Relaxed point defects in InSbMgTe (Pca21)

Each is one defect in a periodic cell, named by the atoms that it adds and removes. Nearby atoms may have rearranged, and its site needn't be the most stable one. Unless it was free, the lattice is the bulk crystal's, which may come from another functional.

Mg in place of one Sb atom (In12Mg13Sb11Te12, charge -3), loosely relaxed in r2SCAN+rVV10:
48
Lattice="-7.9191 0 7.5169 0 -9.1838 7.5169 7.9191 9.1838 7.5169" pbc="T T T"
Sb 0.66 -1.272 2.77
In -0.677 1.026 3.689
Mg 3.391 3.427 3.696
Mg -0.732 -3.499 3.757
Te -0.686 -3.355 6.531
Sb -4.589 -1.148 6.518
Sb -0.659 1.303 6.477
Te 3.333 3.474 6.534
Mg 4.626 5.792 7.413
Mg 0.6 -5.612 7.534
Mg -3.292 -3.432 7.517
In -3.262 1.128 7.565
Mg 0.71 3.504 7.587
In 0.57 -0.816 7.931
Mg 1.625 -2.759 9.75
Sb -3.353 -7.843 10.314
Te -3.436 -3.381 10.329
Sb -3.005 1.215 10.35
Sb 4.619 1.375 10.268
Te 0.652 3.296 10.337
Te 4.585 5.889 10.251
Te 0.599 -5.575 10.384
In -0.274 -0.435 10.811
In 2.733 -0.546 11.204
Mg 3.238 3.612 11.199
Mg -0.635 5.553 11.193
In 3.206 8.255 11.231
Mg -4.73 -5.632 11.32
In -4.645 -0.834 11.284
Mg -0.841 -3.241 11.419
Sb -0.661 1.188 13.651
Sb 3.275 -1.138 13.978
Te -0.615 5.742 14.045
Te -4.661 -5.63 14.131
Sb -4.747 -1.1 14.099
Sb 7.25 1.265 14.108
Te 3.294 3.498 14.053
Te -0.629 -3.379 14.209
Mg 0.601 3.334 14.945
In 0.663 -0.837 15.029
In -3.132 1.04 14.981
In 4.588 1.066 15.035
In 0.698 8.167 15.009
Mg -3.287 -3.311 15.061
Sb 0.578 -1.25 17.824
Te 0.588 3.409 17.799
Te -3.328 -3.313 17.888
In -0.748 1.005 18.818

Mg in place of one Sb atom (In12Mg13Sb11Te12, charge +2, atomic moments summing to 0.5 μB), relaxed in r2SCAN+rVV10:
48
Lattice="-7.9191 0 7.5169 0 -9.1838 7.5169 7.9191 9.1838 7.5169" pbc="T T T"
Sb 0.707 -1.346 2.765
In -0.638 0.902 3.693
Mg -0.694 -3.517 3.865
Sb -0.659 1.444 6.467
Sb -4.463 -1.197 6.615
Te 3.449 3.4 6.56
Te -0.651 -3.24 6.721
Mg -3.341 -3.711 7.417
In -3.309 1.272 7.449
Mg 4.794 5.674 7.497
Mg 0.65 -5.588 7.564
Mg 0.831 3.592 7.573
In 0.779 -0.631 7.81
Mg -2.022 -1.226 8.71
Sb 4.655 1.327 10.211
Sb -3.26 -7.896 10.28
Te 0.866 -5.894 10.334
Te -3.191 -3.374 10.323
Sb -2.887 1.086 10.31
Te 0.608 3.346 10.33
Te 4.653 5.822 10.32
In 0.115 0.49 11.004
Mg -4.728 -5.724 11.214
Mg 3.262 3.561 11.183
In -4.679 -0.868 11.35
In 3.104 -0.752 11.302
Mg -4.392 3.411 11.297
Mg -0.772 5.666 11.268
In 3.351 8.198 11.29
Mg -0.862 -4.231 11.651
Sb -0.545 1.187 13.796
Te -4.644 -5.605 14.043
Sb 3.354 -1.294 14.048
Te 3.308 3.287 13.998
Sb 7.341 1.299 14.065
Te -0.505 5.799 14.064
Te -0.579 -3.333 14.216
Sb -4.64 -1.197 14.158
In -3.098 0.991 14.937
In 4.722 0.949 14.999
Mg 0.68 3.437 14.976
In 0.775 8.222 15.01
Mg -3.233 -3.421 15.141
In 0.803 -0.848 15.116
Te 0.577 3.408 17.81
Te -3.474 -3.294 17.907
Sb 0.708 -1.295 17.88
In -0.684 0.942 18.801

Mg in place of one Sb atom (In12Mg13Sb11Te12, charge +4, atomic moments summing to 0.4 μB), relaxed in r2SCAN+rVV10:
48
Lattice="-7.9191 0 7.5169 0 -9.1838 7.5169 7.9191 9.1838 7.5169" pbc="T T T"
Sb 0.566 -1.292 2.945
In -0.771 1.068 3.722
Mg -0.882 -3.585 3.851
Mg 3.173 3.382 3.947
In 0.496 -1.168 6.125
Sb -4.627 -1.337 6.565
Sb -0.623 1.372 6.601
Te -0.709 -3.64 6.652
Te 3.325 3.253 6.734
In -3.264 0.923 7.418
Mg 0.609 3.811 7.393
Mg 0.807 -5.798 7.52
Mg -3.331 -3.589 7.523
Mg 4.792 5.495 7.656
Mg 1.97 1.046 8.289
Sb -3.536 1.168 10.216
Te 0.641 3.297 10.193
Te 0.651 -5.771 10.317
Te -3.515 -3.485 10.309
Sb 4.447 1.211 10.262
Sb -3.418 -7.946 10.364
Te 4.446 5.708 10.394
Mg -4.84 -5.748 11.299
Mg -0.64 5.639 11.275
In 3.178 8.155 11.298
Mg -1.112 -4.028 11.425
In -4.667 -1.104 11.397
In -1.119 1.425 11.411
Mg 3.196 3.467 11.426
In 3.865 -1.164 11.512
Te -0.763 -3.194 14.011
Te -4.522 -5.824 14.073
Sb 7.249 1.224 14.093
Sb -0.364 1.37 14.053
Te -0.574 5.779 14.07
Sb 3.425 -1.447 14.201
Sb -4.639 -1.244 14.247
Te 3.361 3.269 14.159
In 0.809 -0.979 14.997
In -2.896 0.835 15.018
Mg -3.332 -3.559 15.123
In 4.686 0.893 15.128
In 0.693 8.188 15.088
Mg 0.828 3.678 15.153
Sb 0.577 -1.262 17.765
Te -3.323 -3.632 17.918
Te 0.471 3.4 17.877
In -0.732 0.974 18.81

Mg in place of one Sb atom (In12Mg13Sb11Te12, charge -2, atomic moments summing to 0.4 μB), relaxed in r2SCAN+rVV10:
48
Lattice="-7.9191 0 7.5169 0 -9.1838 7.5169 7.9191 9.1838 7.5169" pbc="T T T"
Sb 0.65 -1.198 2.748
Mg -0.722 -3.453 3.737
In -0.697 1.067 3.715
Te -0.667 -3.339 6.526
Sb -4.577 -1.173 6.513
Sb -0.66 1.352 6.497
Te 3.363 3.445 6.539
Mg 4.656 5.771 7.424
Mg 0.618 -5.605 7.513
Mg -3.28 -3.456 7.5
In -3.271 1.095 7.56
Mg 0.752 3.513 7.627
In 0.519 -0.813 7.884
Mg 1.623 -2.668 9.771
Sb 4.604 1.382 10.226
Sb -3.346 -7.806 10.304
Te -3.484 -3.415 10.315
Sb -2.961 1.164 10.349
Te 4.585 5.891 10.253
Te 0.688 -5.46 10.368
Te 0.598 3.28 10.367
In -0.39 -0.56 10.881
Mg -4.453 3.43 11.237
Mg 3.211 3.619 11.176
Mg -0.639 5.6 11.188
In 3.247 8.269 11.231
Mg -4.792 -5.654 11.323
In -4.653 -0.867 11.282
In 2.753 -0.505 11.272
Mg -0.954 -3.342 11.499
Sb -0.634 1.147 13.621
Sb 3.306 -1.148 14.009
Te 3.305 3.483 14.025
Te -0.602 5.751 14.033
Te -4.644 -5.665 14.133
Sb -4.766 -1.146 14.1
Sb 7.256 1.283 14.087
Te -0.617 -3.389 14.254
In -3.127 0.984 14.941
Mg 0.617 3.335 14.901
In 0.692 -0.841 15.048
In 4.609 1.078 15.029
In 0.703 8.183 14.979
Mg -3.29 -3.344 15.064
Sb 0.608 -1.215 17.836
Te 0.548 3.426 17.764
Te -3.38 -3.28 17.889
In -0.769 1.023 18.801

In in place of one Te atom (In13Mg12Sb12Te11, charge +1), loosely relaxed in r2SCAN+rVV10:
48
Lattice="-7.9191 0 7.5169 0 -9.1838 7.5169 7.9191 9.1838 7.5169" pbc="T T T"
In -0.525 0.549 3.456
Mg -0.883 -3.63 3.831
Mg 3.542 3.76 3.902
Mg 0.708 -5.707 6.244
Sb -0.669 1.275 6.314
Sb -4.548 -1.277 6.539
Te -0.626 -3.338 6.593
Te 3.29 3.45 6.628
In 0.717 -0.851 7.463
In -3.228 1.009 7.456
Mg 0.622 3.467 7.53
Mg 4.633 5.742 7.538
Mg -3.219 -3.498 7.616
Sb -7.147 -1.759 10.181
Sb -3.204 -7.974 10.337
Sb 0.565 -1.115 10.26
Sb -3.539 1.334 10.256
Sb 4.6 1.405 10.343
Te 0.522 3.391 10.331
Te 4.475 5.76 10.335
Te -3.086 -3.393 10.413
In 0.617 -6.157 10.835
Mg -4.432 -5.665 11.32
In -4.65 -1.051 11.251
In 3.159 -0.781 11.275
In -0.887 1.066 11.306
Mg -0.711 5.685 11.302
In 3.259 8.215 11.278
Mg -0.427 -3.42 11.407
Mg 3.122 3.536 11.389
Sb 3.265 -1.227 14.039
Te -4.503 -5.717 14.13
Sb -4.589 -1.183 14.05
Sb -0.661 1.333 14.104
Te -0.648 5.712 14.104
Te -0.628 -3.371 14.182
Sb 7.211 1.158 14.169
Te 3.286 3.459 14.207
In 0.668 -0.943 15.038
In 0.745 8.105 14.98
Mg -3.268 -3.4 15.059
In 4.552 1.005 15.08
In -3.262 1.05 15.076
Mg 0.678 3.526 15.246
Te -3.338 -3.169 17.845
Sb 0.661 -1.296 17.815
Te 0.691 3.289 18.139
In -0.775 0.819 18.891

In in place of one Te atom (In13Mg12Sb12Te11, charge +3), relaxed in r2SCAN+rVV10:
48
Lattice="-7.9191 0 7.5169 0 -9.1838 7.5169 7.9191 9.1838 7.5169" pbc="T T T"
Sb 0.735 -1.27 2.676
Mg -0.854 -3.336 3.712
In -0.846 0.693 3.832
Mg 0.601 -5.587 5.915
Te -0.671 -3.252 6.506
Sb -4.552 -1.342 6.479
Sb -0.596 1.361 6.511
Te 3.333 3.391 6.639
In -3.208 0.898 7.409
In 0.738 -0.907 7.47
Mg 4.664 5.689 7.523
Mg -3.229 -3.55 7.562
Mg 0.736 3.583 7.6
In 1.177 -6.905 9.164
Sb -3.36 1.203 10.209
Sb -3.329 -7.896 10.29
Sb 0.655 -1.208 10.258
Sb 4.561 1.35 10.349
Te 4.485 5.768 10.295
Te -3.351 -3.422 10.353
Te 0.555 3.457 10.368
In 3.257 8.184 11.224
In -4.642 -1.003 11.336
In 3.23 -0.888 11.321
In -0.711 1.035 11.265
Mg -0.72 5.742 11.319
Mg -4.583 -5.684 11.377
Mg 3.168 3.542 11.364
Mg -0.928 -3.03 11.532
Mg -4.178 3.508 11.468
Sb -4.567 -1.254 14.104
Sb 3.28 -1.279 14.076
Sb -0.668 1.34 14.063
Te -0.617 5.757 14.121
Te -4.649 -5.816 14.237
Te -0.648 -3.371 14.213
Sb 7.246 1.237 14.166
Te 3.32 3.41 14.16
In 0.757 8.128 14.892
In 0.676 -0.898 15.029
In 4.575 0.982 15.026
Mg -3.29 -3.505 15.125
In -3.236 0.992 15.092
Mg 0.715 3.523 15.125
Sb 0.637 -1.216 17.813
Te -3.374 -3.314 17.899
Te 0.606 3.483 18.04
In -0.766 0.949 18.822

In in place of one Te atom (In13Mg12Sb12Te11, charge -1), relaxed in r2SCAN+rVV10:
48
Lattice="-7.9191 0 7.5169 0 -9.1838 7.5169 7.9191 9.1838 7.5169" pbc="T T T"
Sb 0.615 -1.456 2.762
Mg -0.745 -3.658 3.706
In -0.441 1.04 3.684
Mg 2.935 3.985 4.057
Te -0.626 -3.411 6.476
Sb -0.698 1.235 6.522
Sb -4.596 -1.242 6.558
Te 3.328 3.449 6.745
Mg 0.859 -5.669 7.172
In 0.661 -0.989 7.481
In -3.312 1.058 7.535
Mg -3.203 -3.475 7.562
Mg 0.648 3.438 7.601
Mg 4.661 5.748 7.569
In 0.888 -6.124 9.871
Sb -3.162 -7.977 10.281
Sb 0.482 -1.219 10.288
Sb 4.586 1.332 10.277
Sb -3.728 1.48 10.318
Te -2.995 -3.394 10.355
Te 0.513 3.388 10.4
Te 4.521 5.773 10.36
Mg -4.508 -5.66 11.042
In -4.677 -1.065 11.175
In 3.139 -0.869 11.186
In -1.01 1.037 11.219
Mg 3.174 3.51 11.322
Mg -0.758 5.717 11.279
In 3.276 8.254 11.276
Mg -0.139 -3.746 11.388
Te -4.425 -5.735 13.835
Sb -4.633 -1.258 14.003
Sb 3.315 -1.241 13.976
Sb -0.689 1.246 14.016
Sb 7.273 1.252 13.97
Te -0.608 -3.438 14.149
Te 3.331 3.439 14.131
Te -0.642 5.78 14.078
Mg -3.282 -3.483 15.008
In 0.703 -1.002 14.964
In -3.286 0.963 15.023
In 4.676 0.979 15.014
Mg 0.668 3.492 15.023
In 0.695 8.212 15.036
Te -3.372 -3.288 17.815
Sb 0.686 -1.315 17.752
Te 0.675 3.302 17.821
In -0.723 0.874 18.728

In in place of one Te atom (In13Mg12Sb12Te11, charge -3), relaxed in r2SCAN+rVV10:
48
Lattice="-7.9191 0 7.5169 0 -9.1838 7.5169 7.9191 9.1838 7.5169" pbc="T T T"
Sb 0.51 -1.38 2.803
In -0.527 1.13 3.617
Mg -0.732 -3.612 3.845
Mg 3.26 3.515 3.859
Mg 0.708 3.543 5.835
Sb -0.685 1.185 6.492
Te -0.589 -3.437 6.613
Sb -4.585 -1.208 6.593
Te 3.437 3.433 6.721
Mg -3.224 -3.469 7.548
In 0.684 -0.953 7.592
In -3.23 1.052 7.59
Mg 4.702 5.713 7.617
Mg 0.81 -5.615 7.809
Te 0.595 3.339 10.141
Sb -3.294 -7.97 10.341
Te -3.456 -3.336 10.34
Sb 0.614 -1.335 10.377
Sb 4.583 1.215 10.37
Sb -3.311 1.275 10.387
Te 4.547 5.732 10.419
In 0.663 -5.676 10.508
In -0.632 1.006 11.248
Mg -4.631 -5.715 11.259
Mg -0.845 -3.574 11.336
In 3.249 -1.082 11.29
In -4.809 -0.936 11.264
Mg 3.112 3.442 11.257
Mg -0.623 5.522 11.279
In 3.232 8.208 11.305
Te -4.549 -5.742 14.059
Sb -4.619 -1.239 14.081
Sb 3.345 -1.243 14.107
Sb -0.623 1.303 14.076
Te 3.326 3.445 14.09
Te -0.599 5.777 14.097
Te -0.65 -3.275 14.152
Sb 7.326 1.343 14.156
Mg -3.254 -3.481 15.083
In 0.713 -0.935 15.091
In -3.235 0.984 15.078
In 4.676 1.024 15.078
Mg 0.709 3.52 15.107
In 0.709 8.208 15.082
Te -3.248 -3.429 17.885
Sb 0.617 -1.317 17.88
Te 0.605 3.32 17.901
In -0.73 0.902 18.908

In in place of one Te atom (In13Mg12Sb12Te11, charge +2, atomic moments summing to 0.4 μB), loosely relaxed in r2SCAN+rVV10:
48
Lattice="-7.9191 0 7.5169 0 -9.1838 7.5169 7.9191 9.1838 7.5169" pbc="T T T"
Sb 0.641 -1.192 2.734
In -0.675 1.159 3.74
Mg -0.861 -3.317 3.758
Mg 0.669 -5.619 6.063
Te -0.653 -3.277 6.541
Sb -4.573 -1.303 6.487
Sb -0.624 1.345 6.53
Te 3.304 3.412 6.635
In -3.24 0.953 7.413
Mg -3.239 -3.522 7.519
In 0.734 -0.901 7.461
Mg 4.645 5.698 7.537
Mg 0.696 3.538 7.617
In 1.412 -7.272 9.2
Sb -3.352 1.209 10.231
Sb -3.314 -7.924 10.309
Te -3.346 -3.411 10.309
Sb 0.655 -1.213 10.259
Sb 4.553 1.326 10.324
Te 4.481 5.758 10.317
Te 0.553 3.461 10.389
In 3.247 8.19 11.228
Mg -4.585 -5.689 11.285
In -4.686 -1.023 11.283
In 3.234 -0.915 11.318
In -0.7 1.029 11.295
Mg -0.757 5.725 11.341
Mg -4.35 3.483 11.436
Mg 3.17 3.517 11.365
Mg -0.903 -3.109 11.477
Te -4.532 -5.749 14.101
Sb 3.29 -1.256 14.083
Sb -4.574 -1.245 14.065
Sb 7.234 1.209 14.122
Sb -0.659 1.332 14.094
Te -0.636 5.74 14.141
Te -0.628 -3.384 14.177
Te 3.302 3.421 14.163
In 0.677 -0.925 15.03
In 0.743 8.125 14.955
Mg -3.267 -3.466 15.104
In -3.258 1.003 15.06
In 4.587 1.005 15.054
Mg 0.705 3.525 15.182
Sb 0.619 -1.247 17.81
Te -3.406 -3.358 17.892
Te 0.578 3.495 18.077
In -0.776 0.93 18.813

In in place of one Te atom (In13Mg12Sb12Te11, charge -2, atomic moments summing to 0.4 μB), loosely relaxed in r2SCAN+rVV10:
48
Lattice="-7.9191 0 7.5169 0 -9.1838 7.5169 7.9191 9.1838 7.5169" pbc="T T T"
Sb 0.541 -1.405 2.791
Mg -0.738 -3.655 3.705
In -0.505 1.107 3.716
Mg 2.941 3.931 3.985
Te -0.62 -3.407 6.468
Sb -4.602 -1.196 6.56
Sb -0.709 1.219 6.561
Te 3.357 3.473 6.721
Mg 0.821 -5.656 7.315
Mg -3.201 -3.43 7.545
In 0.683 -0.999 7.505
In -3.325 1.103 7.581
Mg 0.672 3.435 7.578
Mg 4.685 5.754 7.586
In 0.827 -6.053 9.974
Sb -3.222 -7.961 10.299
Te -3.139 -3.327 10.335
Sb 0.588 -1.311 10.302
Sb 4.582 1.307 10.266
Sb -3.648 1.511 10.367
Te 0.544 3.336 10.382
Te 4.517 5.773 10.379
Mg -4.553 -5.641 11.072
In -4.742 -0.986 11.154
In 3.218 -0.945 11.195
In -0.962 0.896 11.161
Mg -0.298 -3.824 11.27
Mg 3.183 3.491 11.313
Mg -0.717 5.649 11.283
In 3.234 8.264 11.275
Te -4.468 -5.697 13.861
Sb -4.62 -1.223 13.981
Sb 3.358 -1.218 14.001
Sb -0.647 1.228 13.977
Sb 7.299 1.262 13.962
Te -0.582 -3.45 14.089
Te 3.35 3.463 14.123
Te -0.619 5.77 14.083
In 0.716 -1.02 14.945
Mg -3.244 -3.452 14.973
In -3.252 0.994 14.995
In 4.712 1.014 15.031
Mg 0.685 3.468 15.015
In 0.695 8.231 15.07
Sb 0.661 -1.35 17.738
Te -3.304 -3.332 17.792
Te 0.637 3.288 17.806
In -0.738 0.84 18.724

In in place of one Mg atom (In13Mg11Sb12Te12, charge -1), relaxed in r2SCAN+rVV10:
48
Lattice="-7.9191 0 7.5169 0 -9.1838 7.5169 7.9191 9.1838 7.5169" pbc="T T T"
Sb 0.603 -1.272 2.766
Mg 3.224 3.411 3.695
Mg -0.697 -3.543 3.752
In -0.715 0.951 3.876
Te -0.599 -3.361 6.544
Sb -4.58 -1.295 6.461
Te 3.302 3.315 6.469
Sb -0.513 1.592 6.607
In 0.656 -0.821 7.41
In -3.128 0.934 7.367
Mg 4.683 5.568 7.425
Mg 0.697 -5.664 7.489
Mg -3.238 -3.528 7.474
In 1.604 5.165 8.343
Sb 0.626 -1.319 10.196
Sb -3.388 1.164 10.176
Sb -3.317 -8.011 10.286
Te 0.581 -5.83 10.271
Te -3.372 -3.49 10.278
Sb 4.571 1.219 10.253
Te 4.6 5.649 10.28
Te 0.528 3.279 10.391
Mg -4.689 -5.773 11.249
Mg -0.719 -3.548 11.202
In -4.683 -1.067 11.231
In 3.231 -1.046 11.219
In -0.807 0.849 11.213
In 3.23 8.08 11.167
Mg 3.177 3.408 11.297
Mg -0.736 5.583 11.305
Te -0.706 -3.354 13.974
Sb -4.63 -1.293 14.03
Sb 3.274 -1.318 14.024
Sb 7.265 1.274 14
Sb -0.693 1.356 13.964
Te -4.598 -5.828 14.052
Te 3.357 3.357 14.092
Te -0.585 5.829 14.087
In 0.584 -0.912 14.881
Mg -3.282 -3.539 15.011
In 4.669 0.91 15.009
In -3.289 0.973 14.967
Mg 0.719 3.534 15.001
In 0.75 8.265 15.016
Sb 0.595 -1.356 17.698
Te -3.358 -3.478 17.822
Te 0.596 3.362 17.802
In -0.716 0.916 18.726

One interstitial Mg atom (In24Mg25Sb24Te24, charge +2), relaxed in r2SCAN+rVV10:
97
Lattice="-7.9191 -9.1838 -7.5169 -7.9191 9.1838 -7.5169 15.8381 0 -7.5169" pbc="T T T"
Sb 0.695 -1.181 -19.875
In 3.326 -1.086 -18.771
In -4.689 -1.022 -18.848
In -0.832 0.951 -18.78
Mg 3.287 3.521 -18.756
Sb -4.562 -1.3 -16.059
Sb -8.464 1.256 -16.102
Te 3.36 -5.805 -15.994
Te -0.605 -3.408 -16.023
Sb 3.298 -1.283 -15.995
Sb -0.639 1.271 -16.02
Te -4.571 3.404 -15.993
Te 3.328 3.381 -15.989
In -7.175 -1.026 -15.116
In 0.674 -0.999 -15.063
In -11.027 0.89 -15.137
In -3.271 0.975 -15.087
In 4.66 0.969 -15.061
Mg 0.72 -5.685 -15.046
Mg -3.225 -3.529 -15.014
Mg 4.63 -3.528 -15.012
Mg 0.71 3.508 -15.018
Mg 4.617 5.663 -15.015
Mg -13.883 1.172 -13.664
Sb 4.531 -7.925 -12.3
Te 8.559 -5.811 -12.306
Te -11.275 -3.461 -12.265
Sb -7.273 -1.291 -12.323
Sb 0.638 -1.293 -12.276
Sb 8.559 -1.254 -12.307
Sb -11.249 1.22 -12.296
Sb -3.309 1.251 -12.296
Sb 4.593 1.263 -12.276
Te -7.299 3.398 -12.251
Sb 0.628 7.873 -12.312
Te 0.608 -5.779 -12.247
Te -3.36 -3.447 -12.205
Te 4.584 -3.433 -12.228
Te 0.634 3.396 -12.231
Te 8.541 3.422 -12.232
Te -3.34 5.745 -12.236
Te 4.612 5.774 -12.233
In -0.701 -8.222 -11.389
Mg 3.218 -5.674 -11.264
Mg -8.641 -3.513 -11.337
Mg -0.725 -3.518 -11.269
Mg 7.197 -3.459 -11.288
In -4.651 -0.998 -11.332
In 3.253 -0.996 -11.316
In 11.169 -0.99 -11.334
In -8.537 0.975 -11.32
In -0.694 0.971 -11.322
In 7.203 0.985 -11.31
Mg -4.665 3.472 -11.283
Mg 3.258 3.506 -11.266
Mg 11.158 3.46 -11.269
Mg -0.716 5.65 -11.278
Mg -8.638 5.663 -11.33
Mg 7.235 5.706 -11.299
Mg -4.678 -5.718 -11.233
Sb -4.593 7.878 -8.559
Sb -8.5 -7.963 -8.489
Te -0.643 -3.429 -8.469
Te 7.319 -3.425 -8.506
Te -8.627 -3.302 -8.542
Sb -4.594 -1.297 -8.539
Sb 3.326 -1.291 -8.524
Sb 11.251 -1.281 -8.545
Sb -8.58 1.279 -8.539
Sb -0.619 1.26 -8.527
Sb 7.282 1.265 -8.521
Te -4.559 3.372 -8.486
Te 3.353 3.408 -8.472
Te -8.598 5.643 -8.514
Te -0.608 5.752 -8.477
Te -4.639 -5.861 -8.384
Mg -7.343 -5.52 -7.656
In -7.28 7.988 -7.726
In 0.706 -1.003 -7.575
In 8.633 -0.991 -7.584
In -7.19 -0.947 -7.575
In -3.225 0.947 -7.563
In 4.657 0.977 -7.578
In 12.592 0.962 -7.567
Mg 0.731 -5.662 -7.525
Mg -3.261 -3.532 -7.513
Mg 4.691 -3.514 -7.524
Mg -7.157 3.449 -7.5
Mg 0.734 3.486 -7.509
Mg -3.232 5.636 -7.545
Sb 0.639 -1.285 -4.772
Sb -3.302 1.252 -4.763
Sb 4.592 1.265 -4.777
Te -3.351 -3.426 -4.724
Te 0.632 3.399 -4.699
In 3.268 -1.007 -3.862
In -0.681 0.978 -3.813

Te in place of one Sb atom (In24Mg24Sb23Te25, charge +1), relaxed in r2SCAN+rVV10:
96
Lattice="-7.9191 -9.1838 -7.5169 -7.9191 9.1838 -7.5169 15.8381 0 -7.5169" pbc="T T T"
Sb 0.638 -1.253 -19.811
In 3.256 -0.979 -18.851
In -4.659 -0.972 -18.842
In -0.703 1.004 -18.841
Mg 3.251 3.493 -18.789
Sb 3.323 -1.269 -16.058
Te 3.349 -5.765 -15.992
Te -0.607 -3.396 -15.996
Sb -4.585 -1.259 -16.049
Sb -8.544 1.284 -16.048
Sb -0.627 1.289 -16.048
Te -4.563 3.428 -15.996
Te 3.346 3.431 -15.994
In -7.203 -0.975 -15.102
In 0.712 -0.967 -15.091
In -11.16 0.989 -15.096
In -3.246 0.998 -15.094
In 4.644 0.992 -15.117
Mg 0.732 -5.65 -15.025
Mg -3.234 -3.489 -15.035
Mg 4.668 -3.491 -15.038
Mg 0.719 3.519 -15.038
Mg 4.695 5.677 -15.025
Sb 4.601 -7.899 -12.292
Sb -7.279 -1.269 -12.3
Sb 0.635 -1.263 -12.3
Te 8.591 -1.173 -12.317
Sb -11.238 1.273 -12.299
Sb -3.316 1.279 -12.296
Sb 4.571 1.261 -12.321
Sb 0.641 7.922 -12.279
Te 0.631 -5.759 -12.232
Te 8.55 -5.728 -12.242
Te -11.262 -3.408 -12.239
Te -3.339 -3.404 -12.233
Te 4.607 -3.385 -12.24
Te -7.299 3.417 -12.235
Te 0.62 3.423 -12.24
Te 8.549 3.422 -12.24
Te -3.338 5.778 -12.242
Te 4.581 5.779 -12.232
In -0.701 -8.185 -11.325
Mg -4.673 -5.676 -11.28
Mg 3.259 -5.662 -11.276
Mg -8.634 -3.497 -11.289
Mg -0.71 -3.494 -11.279
Mg 7.219 -3.478 -11.288
In -4.662 -0.978 -11.349
In 3.238 -0.991 -11.32
In 11.321 -0.985 -11.266
In -8.622 0.987 -11.346
In -0.703 0.993 -11.333
In 7.137 1.115 -11.271
Mg -4.668 3.507 -11.281
Mg 3.241 3.516 -11.273
Mg 11.172 3.513 -11.267
Mg -8.619 5.689 -11.277
Mg -0.716 5.688 -11.277
Mg 7.206 5.701 -11.274
Sb -8.543 -7.908 -8.536
Te -4.565 -5.767 -8.482
Te -8.534 -3.419 -8.468
Te -0.6 -3.402 -8.481
Te 7.321 -3.387 -8.505
Sb -4.555 -1.272 -8.528
Sb 3.338 -1.263 -8.533
Sb 11.239 -1.268 -8.494
Sb -8.57 1.303 -8.525
Sb -0.618 1.278 -8.539
Sb 7.306 1.274 -8.495
Te -4.567 3.42 -8.48
Te 3.35 3.425 -8.478
Te -8.526 5.778 -8.479
Te -0.607 5.78 -8.479
Sb -4.585 7.919 -8.534
In -7.205 -0.984 -7.739
In 0.719 -0.977 -7.577
In -3.234 1.006 -7.594
In 4.655 0.996 -7.566
In 12.603 1.009 -7.565
In -7.195 8.206 -7.572
Mg -7.181 -5.688 -7.522
Mg 0.729 -5.672 -7.52
Mg -3.22 -3.514 -7.528
Mg 4.692 -3.491 -7.525
In 8.625 -0.989 -7.545
Mg -7.185 3.519 -7.523
Mg 0.721 3.513 -7.52
Mg -3.233 5.69 -7.524
Sb 0.649 -1.269 -4.784
Sb -3.321 1.291 -4.799
Sb 4.604 1.279 -4.773
Te -3.345 -3.415 -4.724
Te 0.613 3.414 -4.719
In 3.265 -0.981 -3.813
In -0.688 0.982 -3.812

In in place of one Mg atom (In25Mg23Sb24Te24, charge +1), relaxed in r2SCAN+rVV10:
96
Lattice="-7.9191 -9.1838 -7.5169 -7.9191 9.1838 -7.5169 15.8381 0 -7.5169" pbc="T T T"
Sb 0.642 -1.3 -19.82
In 3.26 -1.006 -18.867
In -0.7 0.98 -18.94
In -4.674 -1 -18.84
Mg 3.245 3.482 -18.821
Sb 3.344 -1.3 -16.069
Sb -0.701 1.124 -16.092
Te 3.336 -5.785 -15.994
Te -0.623 -3.43 -15.997
Sb -4.598 -1.287 -16.046
Sb -8.559 1.258 -16.049
Te -4.587 3.404 -15.997
Te 3.329 3.393 -15.987
In 0.755 -1.063 -15.055
In -7.22 -0.998 -15.088
In 4.687 0.928 -15.069
In -11.178 0.972 -15.092
In 0.634 3.363 -15.091
Mg 0.713 -5.705 -15.033
Mg -3.25 -3.521 -15.028
Mg 4.683 -3.531 -15.031
In -3.33 0.987 -15.045
Mg 4.676 5.699 -15.018
Sb 4.579 -7.93 -12.299
Sb -7.292 -1.288 -12.296
Sb 0.637 -1.303 -12.271
Sb 8.552 -1.285 -12.294
Sb 4.595 1.247 -12.288
Sb -11.24 1.254 -12.295
Sb -3.345 1.258 -12.263
Sb 0.63 7.906 -12.284
Te 0.608 -5.79 -12.237
Te 8.537 -5.777 -12.236
Te -11.263 -3.434 -12.239
Te -3.348 -3.428 -12.234
Te 4.565 -3.431 -12.231
Te -7.309 3.4 -12.237
Te 0.608 3.391 -12.245
Te 8.533 3.394 -12.236
Te -3.357 5.757 -12.229
Te 4.573 5.761 -12.229
In -0.723 -8.206 -11.324
Mg -4.683 -5.695 -11.271
Mg 3.23 -5.699 -11.281
Mg -8.64 -3.517 -11.274
Mg -0.73 -3.534 -11.265
Mg 7.194 -3.515 -11.305
In -4.682 -1.016 -11.321
In 3.255 -1.004 -11.317
In 11.17 -0.993 -11.343
In -0.737 0.929 -11.318
In -8.625 0.971 -11.335
In 7.217 0.97 -11.329
Mg -4.694 3.497 -11.266
Mg 3.272 3.485 -11.281
Mg 11.16 3.484 -11.277
Mg -8.638 5.67 -11.282
Mg -0.741 5.695 -11.28
Mg 7.203 5.659 -11.281
Sb -8.552 -7.929 -8.532
Te -4.573 -5.783 -8.474
Te -8.535 -3.424 -8.474
Te -0.622 -3.421 -8.472
Te 7.295 -3.435 -8.473
Sb -4.598 -1.284 -8.526
Sb 3.328 -1.285 -8.527
Sb 11.251 -1.279 -8.546
Sb 7.276 1.248 -8.534
Sb -8.556 1.268 -8.539
Sb -0.632 1.261 -8.535
Te -4.575 3.402 -8.476
Te 3.334 3.399 -8.487
Te -8.549 5.748 -8.481
Te -0.613 5.753 -8.489
Sb -4.594 7.896 -8.533
In -7.218 -0.995 -7.574
In 0.708 -1 -7.569
In -3.256 0.974 -7.576
In 4.66 0.973 -7.565
In 12.587 0.979 -7.581
In -7.213 8.177 -7.584
Mg -7.201 -5.694 -7.53
Mg 0.701 -5.692 -7.516
Mg -3.247 -3.515 -7.512
Mg 4.642 -3.521 -7.496
In 8.665 -0.963 -7.546
Mg -7.2 3.492 -7.517
Mg 0.713 3.492 -7.507
Mg -3.242 5.667 -7.521
Sb 0.631 -1.284 -4.775
Sb -3.322 1.26 -4.781
Sb 4.584 1.259 -4.774
Te -3.349 -3.428 -4.71
Te 0.612 3.402 -4.714
In 3.241 -0.991 -3.808
In -0.709 0.973 -3.814
